Relaxed structures from a DFT study of the aqueous cleavage of the Ti-O bond of Ti(OH)3-OSi(OH)3 (a cluster model of a silicate of Ti) by H2O2 (keeping its O-O bond); 3 further explicit waters

They can include metastable forms and fragments. Learned potentials proposed many of the starting structures.

The reactants' complex (14 H, 12 O, 1 Si and 1 Ti atoms, singlet), relaxed in B3LYP-D4 in a continuum of water:
28
pbc="F F F"
O -2.996 -2.08 0.338
Si -1.593 -1.236 0.343
O -1.739 0.214 -0.416
O -1.13 -1.023 1.895
O -0.527 -2.126 -0.502
Ti 1.077 -2.113 -1.38
O 0.832 -1.54 -3.084
O 2.04 -0.826 -0.534
O 1.855 -3.757 -1.403
O -0.031 1.055 -2.329
O 1.123 1.535 -1.616
O 0.644 2.592 0.889
O 1.329 0.151 1.883
O -2.08 2.417 1.009
H -3.781 -1.687 0.749
H -0.661 0.773 -1.605
H -0.247 -0.594 2.023
H 0.5 -0.613 -3.116
H 1.884 -0.539 0.407
H 2.337 -4.175 -0.671
H -1.112 2.601 1.08
H 1.56 0.701 -1.295
H 1.15 3.406 1.036
H 0.793 2.345 -0.056
H 1.167 1.101 1.654
H 1.929 0.149 2.644
H -2.376 2.248 1.917
H -1.949 1.022 0.139

The products' complex (14 H, 12 O, 1 Si and 1 Ti atoms, singlet), relaxed in B3LYP-D4 in a continuum of water:
28
pbc="F F F"
O -0.888 -2.713 1.718
Si -0.426 -1.212 2.176
O -0.352 -1.108 3.801
O -1.559 -0.113 1.721
O 1.023 -0.925 1.466
Ti -0.639 -1.18 -1.88
O -0.357 0.842 -1.896
O 0.977 -1.652 -1.219
O -0.728 -1.609 -3.644
O -1.846 -2.247 -0.899
O -2.159 -0.818 -0.801
O -0.792 2.185 0.394
O 1.828 1.56 0.831
O 2.196 1.479 -1.921
H -1.225 -2.774 0.795
H 0.448 -1.405 4.26
H -1.935 -0.318 0.822
H -0.649 1.356 -1.094
H 1.169 -1.495 -0.263
H 0.608 1.108 -2.027
H 2.249 1.571 -0.94
H 1.35 0.007 1.339
H -1.161 1.532 1.03
H -1.315 2.995 0.489
H 2.34 2.087 1.463
H 0.945 1.996 0.76
H -1.512 -1.506 -4.208
H 2.411 2.356 -2.272

An intermediate (14 H, 12 O, 1 Si and 1 Ti atoms, singlet), relaxed in B3LYP-D4 in a continuum of water:
28
pbc="F F F"
O -2.987 -1.308 1.057
Si -1.9 -0.109 0.883
O -2.758 1.273 0.683
O -0.944 -0.055 2.212
O -0.961 -0.359 -0.436
Ti 0.617 -0.834 -1.185
O 2.176 -0.104 -0.428
O 0.673 -1.149 -2.987
O 0.729 -2.552 -0.542
O 0.529 1.398 -1.85
O 1.829 1.986 -2.018
O -1.582 -3.595 0.62
O 1.265 1.462 1.677
O -0.478 2.849 0.111
H -2.585 -2.21 0.949
H -2.18 2.042 0.49
H -0.116 0.479 2.141
H 2.915 -0.678 -0.172
H 0.458 -0.455 -3.63
H 1.436 -3.172 -0.787
H 0.104 1.978 -1.142
H 2.361 1.398 -1.424
H -1.326 -4.051 1.435
H -0.733 -3.282 0.225
H 1.935 1.727 2.325
H 1.731 0.928 0.989
H -0.395 3.81 0.014
H 0.188 2.58 0.789

An intermediate (14 H, 12 O, 1 Si and 1 Ti atoms, singlet), relaxed in B3LYP-D4 in a continuum of water:
28
pbc="F F F"
O 0.664 -0.233 3.079
Si 1.246 0.098 1.594
O 2.273 -1.073 1.117
O 1.919 1.583 1.668
O 0.03 0.116 0.464
Ti -0.335 -1.019 -1.456
O -0.725 -1.908 -3.009
O -1.268 -2.114 -0.267
O 1.483 -1.47 -1.398
O -1.278 0.579 -1.918
O 0.067 0.938 -2.34
O 0.854 2.835 -0.606
O -0.92 -2.374 2.476
O -1.662 2.168 0.35
H 0.1 -1.049 3.062
H 2.145 -1.341 0.168
H 1.739 2.153 0.886
H -1.578 -1.79 -3.458
H -1.736 -2.883 -0.628
H 2.11 -0.965 -1.94
H -1.965 1.822 -0.512
H 0.373 1.642 -1.686
H 1.128 3.674 -1.009
H -0.018 3.004 -0.193
H -1.044 -2.298 1.498
H -0.501 -3.239 2.607
H -0.647 0.841 0.561
H -2.455 2.302 0.892

An intermediate (14 H, 12 O, 1 Si and 1 Ti atoms, singlet), relaxed in B3LYP-D4 in a continuum of water:
28
pbc="F F F"
O -1.279 -1.745 -0.727
Si -1.037 -0.545 -1.827
O 0.023 -0.897 -3.008
O -2.465 -0.235 -2.548
O -0.376 0.74 -1.028
Ti 1.936 0.448 -0.135
O 2.305 0.136 -1.94
O 1.758 2.273 -0.068
O 3.569 0.175 0.606
O 0.598 -0.454 2.668
O 0.871 0.775 1.971
O -1.58 1.447 1.256
O 1.167 -1.278 0.301
O -2.995 -0.843 1.35
H -0.455 -1.821 -0.179
H 0.942 -0.588 -2.801
H -3.284 -0.317 -2.036
H 3.103 -0.365 -2.173
H 1.033 2.796 0.307
H 4.189 0.903 0.779
H -0.884 1.116 -0.261
H -0.05 1.132 1.795
H -2.074 2.255 1.462
H -2.19 0.674 1.402
H 0.747 -1.093 1.913
H 1.75 -2.027 0.095
H -2.86 -1.36 2.159
H -2.461 -1.299 0.664
